Relaxed structures: PtTeSe on ZrNBr

In the stack, the two sheets are strained by up to about 3% to share a cell.

The stack (Br26N26Pt12Se12Te12Zr26), relaxed in r2SCAN+rVV10:
114
Lattice="13.2073 0 0 6.6036 11.4378 0 0 0 26.7637" pbc="T T F"
Br 2.032 0.586 7.009
Br 11.684 1.466 7.009
Br 8.127 2.346 7.008
Br 4.572 3.227 7.008
Br 14.224 4.105 7.007
Br 10.667 4.985 7.008
Br 7.112 5.865 7.008
Br 16.763 6.745 7.008
Br 13.207 7.625 7.009
Br 9.65 8.505 7.007
Br 6.095 9.385 7.009
Br 15.748 10.266 7.007
Br 12.191 11.145 7.008
Zr 0 0 8.985
Zr 9.65 0.879 8.985
Zr 6.094 1.759 8.984
Zr 2.54 2.642 8.985
Zr 12.19 3.521 8.985
Zr 8.636 4.399 8.984
Zr 5.08 5.28 8.984
Zr 14.731 6.158 8.984
Zr 11.175 7.039 8.984
Zr 7.621 7.918 8.985
Zr 17.271 8.796 8.985
Zr 13.716 9.678 8.984
Zr 10.161 10.558 8.985
N 7.619 0.293 9.417
N 4.064 1.173 9.417
N 13.715 2.054 9.418
N 10.159 2.933 9.417
N 6.604 3.813 9.417
N 3.048 4.693 9.417
N 12.699 5.573 9.417
N 9.144 6.452 9.417
N 5.588 7.332 9.417
N 15.239 8.211 9.417
N 11.684 9.092 9.417
N 8.128 9.971 9.418
N 17.779 10.851 9.418
N 0 0 11.142
N 9.652 0.879 11.14
N 6.095 1.759 11.139
N 2.539 2.64 11.141
N 12.191 3.521 11.141
N 8.636 4.4 11.139
N 5.078 5.28 11.139
N 14.731 6.158 11.14
N 11.176 7.04 11.14
N 7.62 7.919 11.142
N 17.271 8.797 11.141
N 13.717 9.677 11.14
N 10.16 10.558 11.142
Zr 7.619 0.293 11.573
Zr 4.063 1.174 11.574
Zr 13.715 2.054 11.576
Zr 10.159 2.933 11.573
Zr 6.603 3.813 11.571
Zr 3.048 4.693 11.575
Zr 12.698 5.572 11.575
Zr 9.144 6.452 11.574
Zr 5.588 7.332 11.575
Zr 15.24 8.211 11.575
Zr 11.684 9.092 11.575
Zr 8.128 9.971 11.576
Zr 17.778 10.851 11.575
Br 11.684 1.472 13.549
Br 8.129 2.35 13.53
Br 4.571 3.218 13.537
Br 10.662 4.993 13.546
Br 7.103 5.865 13.54
Br 15.754 10.268 13.547
Br 12.199 11.141 13.542
Br 2.034 0.583 13.553
Br 14.222 4.104 13.553
Br 16.76 6.741 13.551
Br 13.209 7.626 13.553
Br 9.65 8.505 13.553
Br 6.095 9.385 13.555
Se 4.706 0.173 17.029
Se 11.314 0.165 17.024
Se 1.409 2.08 17.021
Se 8.013 2.073 17.039
Se 4.713 3.99 17.033
Se 11.32 3.978 17.026
Se 8.022 5.889 17.031
Se 14.618 5.891 17.02
Se 4.714 7.797 17.022
Se 11.317 7.794 17.021
Se 8.015 9.703 17.019
Se 14.612 9.698 17.025
Pt 0.311 0.17 18.341
Pt 6.913 0.169 18.347
Pt 3.61 2.077 18.345
Pt 10.216 2.075 18.346
Pt 6.913 3.984 18.349
Pt 13.518 3.983 18.344
Pt 3.612 5.891 18.344
Pt 10.218 5.889 18.345
Pt 6.913 7.796 18.343
Pt 13.516 7.795 18.344
Pt 10.214 9.701 18.344
Pt 16.818 9.701 18.344
Te 2.511 0.17 19.774
Te 9.115 0.169 19.776
Te 5.812 2.076 19.776
Te 12.418 2.076 19.775
Te 2.511 3.985 19.776
Te 9.117 3.983 19.776
Te 5.813 5.891 19.776
Te 12.418 5.889 19.777
Te 9.115 7.794 19.775
Te 15.717 7.795 19.776
Te 5.813 9.702 19.774
Te 12.415 9.7 19.776
